Relaxed surfaces of MnCo2N3 (I-4m2)

Miller indices refer to the conventional cell with roughly a = 3.0 Å, c = 12.8 Å. A slab's termination, or an adsorbate's site, needn't be the most stable one. Unless it was free, the lattice is the bulk crystal's, which may come from another functional.

A (103) slab (12 Co, 6 Mn and 18 N atoms), relaxed in RPBE with the first 18 atoms held:
36
Lattice="3.036 0 0 0 15.662 0 0 0 19.8713" pbc="T T F"
Co 1.518 2.607 6.037
Co 0 10.438 6.037
Co 0 5.115 6.096
Co 1.518 12.946 6.096
Mn 1.518 7.771 6.184
Mn 0 15.602 6.184
N 1.518 0.811 6.401
N 0 8.642 6.401
N 0 3.392 6.525
N 1.518 6.027 6.507
N 1.518 11.223 6.525
N 0 13.858 6.507
Co 1.518 0.838 8.36
Co 0 3.462 8.37
Mn 1.518 6.065 8.365
Co 0 8.669 8.36
Co 1.518 11.293 8.37
Mn 0 13.896 8.365
N 0 1.694 9.034
N 1.518 4.342 9.023
N 0 6.896 8.987
N 1.518 9.525 9.034
N 0 12.173 9.023
N 1.518 14.727 8.987
Co 0 1.679 10.902
Mn 1.518 4.306 10.888
Co 0 6.919 10.89
Co 1.518 9.51 10.902
Mn 0 12.137 10.888
Co 1.518 14.75 10.89
N 1.518 2.639 11.382
N 0 5.105 11.43
N 1.518 7.771 11.383
N 0 10.47 11.382
N 1.518 12.936 11.43
N 0 15.602 11.383

A (103) slab (12 Co, 6 Mn and 18 N atoms), relaxed in RPBE with the first 18 atoms held:
36
Lattice="3.036 0 0 0 15.662 0 0 0 19.8713" pbc="T T F"
N 1.518 2.644 6.016
N 0 5.118 5.955
N 1.518 7.782 6.018
N 0 10.475 6.016
N 1.518 12.949 5.955
N 0 15.613 6.018
Co 0 1.687 6.513
Mn 1.518 4.314 6.494
Co 0 6.931 6.509
Co 1.518 9.518 6.513
Mn 0 12.145 6.494
Co 1.518 14.762 6.509
N 0 1.709 8.389
N 1.518 4.36 8.36
N 0 6.888 8.418
N 1.518 9.54 8.389
N 0 12.191 8.36
N 1.518 14.719 8.418
Co 0 3.46 8.947
Co 1.518 11.291 8.947
Mn 1.518 6.075 9.008
Mn 0 13.906 9.008
Co 1.518 0.862 9.161
Co 0 8.693 9.161
N 0 3.36 10.793
N 1.518 11.191 10.793
N 1.518 5.985 10.863
N 0 13.816 10.863
N 1.518 0.783 11.094
N 0 8.614 11.094
Mn 1.518 7.723 11.225
Mn 0 15.554 11.225
Co 1.518 2.603 11.33
Co 0 5.068 11.268
Co 0 10.434 11.33
Co 1.518 12.899 11.268

A (103) slab with H added as an adsorbate (24 Co, 1 H, 12 Mn and 36 N atoms), relaxed in RPBE with the first 36 atoms held:
73
Lattice="6.072 0 0 0 15.662 0 0 0 19.8713" pbc="T T F"
Co 1.518 2.607 6.037
Co 4.554 2.607 6.037
Co 0 10.438 6.037
Co 3.036 10.438 6.037
Co 0 5.115 6.096
Co 3.036 5.115 6.096
Co 1.518 12.946 6.096
Co 4.554 12.946 6.096
Mn 1.518 7.771 6.184
Mn 4.554 7.771 6.184
Mn 0 15.602 6.184
Mn 3.036 15.602 6.184
N 1.518 0.811 6.401
N 4.554 0.811 6.401
N 0 8.642 6.401
N 3.036 8.642 6.401
N 0 3.392 6.525
N 3.036 3.392 6.525
N 1.518 6.027 6.507
N 4.554 6.027 6.507
N 1.518 11.223 6.525
N 4.554 11.223 6.525
N 0 13.858 6.507
N 3.036 13.858 6.507
Co 1.518 0.838 8.36
Co 4.554 0.838 8.36
Co 0 3.462 8.37
Co 3.036 3.462 8.37
Mn 1.518 6.065 8.365
Mn 4.554 6.065 8.365
Co 0 8.669 8.36
Co 3.036 8.669 8.36
Co 1.518 11.293 8.37
Co 4.554 11.293 8.37
Mn 0 13.896 8.365
Mn 3.036 13.896 8.365
N 0 1.694 9.032
N 3.036 1.687 9.041
N 1.521 4.346 9.017
N 4.551 4.346 9.017
N 0 6.9 8.987
N 3.036 6.898 8.985
N 1.515 9.527 9.033
N 4.557 9.527 9.033
N 0 12.176 9.024
N 3.036 12.167 9.013
N 1.517 14.73 8.983
N 4.555 14.73 8.983
Co 3.036 1.73 10.903
Co 0 1.808 10.868
Mn 1.509 4.325 10.878
Mn 4.563 4.325 10.878
Co 0 6.937 10.89
Co 3.036 6.932 10.886
Co 1.52 9.508 10.902
Co 4.552 9.508 10.902
Mn 0 12.114 10.891
Mn 3.036 12.132 10.87
Co 1.637 14.674 10.853
Co 4.435 14.674 10.853
N 1.521 2.664 11.398
N 4.551 2.664 11.398
N 0 5.135 11.434
N 3.036 5.125 11.411
N 1.52 7.777 11.39
N 4.552 7.777 11.39
N 0 10.454 11.392
N 3.036 10.463 11.384
N 1.514 12.916 11.437
N 4.558 12.916 11.437
N 0 15.596 11.405
N 3.036 15.632 11.368
H 0 15.614 12.438

A (103) slab (24 Co, 12 Mn and 36 N atoms), relaxed in RPBE with the first 36 atoms held:
72
Lattice="6.072 0 0 0 15.662 0 0 0 19.8713" pbc="T T F"
Co 1.518 2.607 6.037
Co 4.554 2.607 6.037
Co 0 10.438 6.037
Co 3.036 10.438 6.037
Co 0 5.115 6.096
Co 3.036 5.115 6.096
Co 1.518 12.946 6.096
Co 4.554 12.946 6.096
Mn 1.518 7.771 6.184
Mn 4.554 7.771 6.184
Mn 0 15.602 6.184
Mn 3.036 15.602 6.184
N 1.518 0.811 6.401
N 4.554 0.811 6.401
N 0 8.642 6.401
N 3.036 8.642 6.401
N 0 3.392 6.525
N 3.036 3.392 6.525
N 1.518 6.027 6.507
N 4.554 6.027 6.507
N 1.518 11.223 6.525
N 4.554 11.223 6.525
N 0 13.858 6.507
N 3.036 13.858 6.507
Co 1.518 0.838 8.36
Co 4.554 0.838 8.36
Co 0 3.462 8.37
Co 3.036 3.462 8.37
Mn 1.518 6.065 8.365
Mn 4.554 6.065 8.365
Co 0 8.669 8.36
Co 3.036 8.669 8.36
Co 1.518 11.293 8.37
Co 4.554 11.293 8.37
Mn 0 13.896 8.365
Mn 3.036 13.896 8.365
N 0 1.694 9.036
N 3.036 1.695 9.035
N 1.518 4.342 9.023
N 4.554 4.342 9.023
N 0 6.897 8.987
N 3.036 6.897 8.986
N 1.518 9.525 9.035
N 4.554 9.525 9.035
N 0 12.174 9.023
N 3.036 12.173 9.023
N 1.518 14.728 8.987
N 4.554 14.728 8.987
Co 0 1.685 10.905
Co 3.036 1.682 10.902
Mn 1.517 4.303 10.887
Mn 4.555 4.303 10.887
Co 0 6.921 10.891
Co 3.036 6.918 10.889
Co 1.519 9.51 10.903
Co 4.553 9.51 10.903
Mn 0 12.133 10.887
Mn 3.036 12.134 10.886
Co 1.516 14.747 10.889
Co 4.556 14.747 10.889
N 1.52 2.64 11.39
N 4.552 2.64 11.39
N 0 5.107 11.429
N 3.036 5.104 11.428
N 1.519 7.771 11.383
N 4.553 7.771 11.383
N 0 10.468 11.385
N 3.036 10.471 11.386
N 1.517 12.933 11.432
N 4.555 12.933 11.432
N 0 15.605 11.375
N 3.036 15.601 11.375

A (103) slab with OH added as an adsorbate (24 Co, 1 H, 12 Mn, 36 N and 1 O atoms), relaxed in RPBE with the first 36 atoms held:
74
Lattice="6.072 0 0 0 15.662 0 0 0 19.8713" pbc="T T F"
N 1.518 2.644 6.016
N 4.554 2.644 6.016
N 0 5.118 5.955
N 3.036 5.118 5.955
N 1.518 7.782 6.018
N 4.554 7.782 6.018
N 0 10.475 6.016
N 3.036 10.475 6.016
N 1.518 12.949 5.955
N 4.554 12.949 5.955
N 0 15.613 6.018
N 3.036 15.613 6.018
Co 0 1.687 6.513
Co 3.036 1.687 6.513
Mn 1.518 4.314 6.494
Mn 4.554 4.314 6.494
Co 0 6.931 6.509
Co 3.036 6.931 6.509
Co 1.518 9.518 6.513
Co 4.554 9.518 6.513
Mn 0 12.145 6.494
Mn 3.036 12.145 6.494
Co 1.518 14.762 6.509
Co 4.554 14.762 6.509
N 0 1.709 8.389
N 3.036 1.709 8.389
N 1.518 4.36 8.36
N 4.554 4.36 8.36
N 0 6.888 8.418
N 3.036 6.888 8.418
N 1.518 9.54 8.389
N 4.554 9.54 8.389
N 0 12.191 8.36
N 3.036 12.191 8.36
N 1.518 14.719 8.418
N 4.554 14.719 8.418
Co 0 3.457 8.917
Co 3.036 3.464 8.949
Mn 1.524 6.08 9.047
Mn 4.548 6.08 9.047
Co 0 8.658 8.968
Co 1.533 11.294 8.965
Co 4.539 11.294 8.965
Mn 0 13.905 9
Mn 3.036 13.903 9.013
Co 1.521 0.865 9.163
Co 4.551 0.865 9.163
Co 3.036 8.666 9.23
N 0 3.357 10.764
N 3.036 3.388 10.793
N 0 8.741 10.796
N 1.541 11.175 10.817
N 4.531 11.175 10.817
N 1.514 6.071 10.899
N 4.558 6.071 10.899
N 0 13.803 10.859
N 3.036 13.821 10.87
N 1.515 0.786 11.102
N 4.557 0.786 11.102
Co 0 5.05 11.223
N 3.036 8.487 11.169
Mn 0 15.547 11.211
Mn 3.036 15.56 11.227
Co 1.524 2.611 11.315
Co 4.548 2.611 11.315
Co 3.036 5.095 11.251
Co 3.036 10.342 11.3
Co 0 10.479 11.349
Co 1.52 12.902 11.257
Co 4.552 12.902 11.257
Mn 1.405 7.785 11.449
Mn 4.667 7.785 11.449
O 0 7.608 12.952
H 0 6.762 13.432

A (103) slab with OH added as an adsorbate (24 Co, 1 H, 12 Mn, 36 N and 1 O atoms), relaxed in RPBE with the first 36 atoms held:
74
Lattice="6.072 0 0 0 15.662 0 0 0 19.8713" pbc="T T F"
N 1.518 2.644 6.016
N 4.554 2.644 6.016
N 0 5.118 5.955
N 3.036 5.118 5.955
N 1.518 7.782 6.018
N 4.554 7.782 6.018
N 0 10.475 6.016
N 3.036 10.475 6.016
N 1.518 12.949 5.955
N 4.554 12.949 5.955
N 0 15.613 6.018
N 3.036 15.613 6.018
Co 0 1.687 6.513
Co 3.036 1.687 6.513
Mn 1.518 4.314 6.494
Mn 4.554 4.314 6.494
Co 0 6.931 6.509
Co 3.036 6.931 6.509
Co 1.518 9.518 6.513
Co 4.554 9.518 6.513
Mn 0 12.145 6.494
Mn 3.036 12.145 6.494
Co 1.518 14.762 6.509
Co 4.554 14.762 6.509
N 0 1.709 8.389
N 3.036 1.709 8.389
N 1.518 4.36 8.36
N 4.554 4.36 8.36
N 0 6.888 8.418
N 3.036 6.888 8.418
N 1.518 9.54 8.389
N 4.554 9.54 8.389
N 0 12.191 8.36
N 3.036 12.191 8.36
N 1.518 14.719 8.418
N 4.554 14.719 8.418
Co 3.036 3.463 8.891
Co 1.523 11.29 8.936
Co 4.549 11.29 8.936
Co 0 3.45 9.011
Mn 1.517 6.073 9.009
Mn 4.555 6.073 9.009
Mn 0 13.903 9.031
Mn 3.036 13.917 9.022
Co 1.479 0.847 9.157
Co 4.593 0.847 9.157
Co 0 8.686 9.16
Co 3.036 8.692 9.164
N 3.036 3.396 10.727
N 1.508 11.184 10.78
N 4.564 11.184 10.78
N 0 3.288 10.867
N 1.504 5.974 10.865
N 4.568 5.974 10.865
N 0 13.836 10.865
N 3.036 13.861 10.912
N 1.438 0.759 11.084
N 4.634 0.759 11.084
N 0 8.607 11.094
N 3.036 8.606 11.103
Mn 3.036 15.615 11.098
Mn 1.517 7.714 11.218
Mn 4.555 7.714 11.218
Co 1.528 12.881 11.247
Co 4.544 12.881 11.247
Co 1.579 2.576 11.289
Co 4.492 2.576 11.289
Co 0 5.029 11.253
Co 3.036 5.082 11.258
Co 0 10.424 11.334
Co 3.036 10.431 11.307
Mn 0 15.495 11.597
O 0 15.204 13.403
H 0 0.347 13.949

A (103) slab with OH added as an adsorbate (24 Co, 1 H, 12 Mn, 36 N and 1 O atoms), relaxed in RPBE with the first 36 atoms held:
74
Lattice="6.072 0 0 0 15.662 0 0 0 19.8713" pbc="T T F"
N 1.518 2.644 6.016
N 4.554 2.644 6.016
N 0 5.118 5.955
N 3.036 5.118 5.955
N 1.518 7.782 6.018
N 4.554 7.782 6.018
N 0 10.475 6.016
N 3.036 10.475 6.016
N 1.518 12.949 5.955
N 4.554 12.949 5.955
N 0 15.613 6.018
N 3.036 15.613 6.018
Co 0 1.687 6.513
Co 3.036 1.687 6.513
Mn 1.518 4.314 6.494
Mn 4.554 4.314 6.494
Co 0 6.931 6.509
Co 3.036 6.931 6.509
Co 1.518 9.518 6.513
Co 4.554 9.518 6.513
Mn 0 12.145 6.494
Mn 3.036 12.145 6.494
Co 1.518 14.762 6.509
Co 4.554 14.762 6.509
N 0 1.709 8.389
N 3.036 1.709 8.389
N 1.518 4.36 8.36
N 4.554 4.36 8.36
N 0 6.888 8.418
N 3.036 6.888 8.418
N 1.518 9.54 8.389
N 4.554 9.54 8.389
N 0 12.191 8.36
N 3.036 12.191 8.36
N 1.518 14.719 8.418
N 4.554 14.719 8.418
Co 3.038 3.465 8.904
Co 0.001 3.448 9.004
Mn 1.518 6.077 9.002
Mn 4.556 6.072 9.004
Co 1.52 11.276 8.986
Mn 3.05 13.915 8.989
Mn 6.051 13.91 8.951
Co 3.041 8.716 9.142
Co 6.069 8.721 9.148
Co 4.547 11.255 9.09
Co 1.49 0.864 9.166
Co 4.592 0.861 9.191
N 3.059 3.399 10.739
N 6.044 13.812 10.749
N 4.572 5.928 10.85
N 0.01 3.301 10.865
N 1.507 6.037 10.863
N 1.534 11.56 10.879
N 2.94 13.845 10.876
N 4.541 11.167 10.954
N 4.678 0.748 11.137
N 1.505 0.779 11.081
N 3.09 8.613 11.142
N 6.028 8.646 11.135
Co 2.898 10.437 11.099
Co 0.134 10.477 11.117
Mn 3.079 15.601 11.073
Mn 4.567 7.668 11.219
Mn 1.516 7.796 11.158
Co 4.504 12.923 11.19
Co 1.591 2.594 11.296
Co 4.514 2.57 11.309
Co 0.036 5.041 11.25
Co 3.008 5.091 11.252
Mn 0.057 15.46 11.475
Co 1.4 13.108 11.679
O 0.716 14.506 13.098
H 1.385 14.997 13.602

A (103) slab (24 Co, 12 Mn and 36 N atoms), relaxed in RPBE with the first 36 atoms held:
72
Lattice="6.072 0 0 0 15.662 0 0 0 19.8713" pbc="T T F"
N 1.518 2.644 6.016
N 4.554 2.644 6.016
N 0 5.118 5.955
N 3.036 5.118 5.955
N 1.518 7.782 6.018
N 4.554 7.782 6.018
N 0 10.475 6.016
N 3.036 10.475 6.016
N 1.518 12.949 5.955
N 4.554 12.949 5.955
N 0 15.613 6.018
N 3.036 15.613 6.018
Co 0 1.687 6.513
Co 3.036 1.687 6.513
Mn 1.518 4.314 6.494
Mn 4.554 4.314 6.494
Co 0 6.931 6.509
Co 3.036 6.931 6.509
Co 1.518 9.518 6.513
Co 4.554 9.518 6.513
Mn 0 12.145 6.494
Mn 3.036 12.145 6.494
Co 1.518 14.762 6.509
Co 4.554 14.762 6.509
N 0 1.709 8.389
N 3.036 1.709 8.389
N 1.518 4.36 8.36
N 4.554 4.36 8.36
N 0 6.888 8.418
N 3.036 6.888 8.418
N 1.518 9.54 8.389
N 4.554 9.54 8.389
N 0 12.191 8.36
N 3.036 12.191 8.36
N 1.518 14.719 8.418
N 4.554 14.719 8.418
Co 0 3.461 8.944
Co 3.036 3.461 8.943
Co 1.518 11.292 8.946
Co 4.554 11.292 8.946
Mn 1.518 6.074 9.01
Mn 4.554 6.074 9.01
Mn 0 13.905 9.011
Mn 3.036 13.906 9.012
Co 1.518 0.858 9.162
Co 4.554 0.858 9.162
Co 0 8.689 9.162
Co 3.036 8.69 9.161
N 0 3.354 10.791
N 3.036 3.358 10.79
N 1.517 11.189 10.793
N 4.555 11.189 10.793
N 1.517 5.983 10.867
N 4.555 5.983 10.867
N 0 13.816 10.867
N 3.036 13.819 10.868
N 1.517 0.786 11.092
N 4.555 0.786 11.092
N 0 8.614 11.093
N 3.036 8.614 11.094
Mn 1.518 7.723 11.225
Mn 4.554 7.723 11.225
Mn 0 15.556 11.227
Mn 3.036 15.559 11.228
Co 1.52 2.606 11.336
Co 4.552 2.606 11.336
Co 0 5.064 11.265
Co 3.036 5.067 11.263
Co 0 10.434 11.337
Co 3.036 10.435 11.331
Co 1.519 12.899 11.267
Co 4.553 12.899 11.267
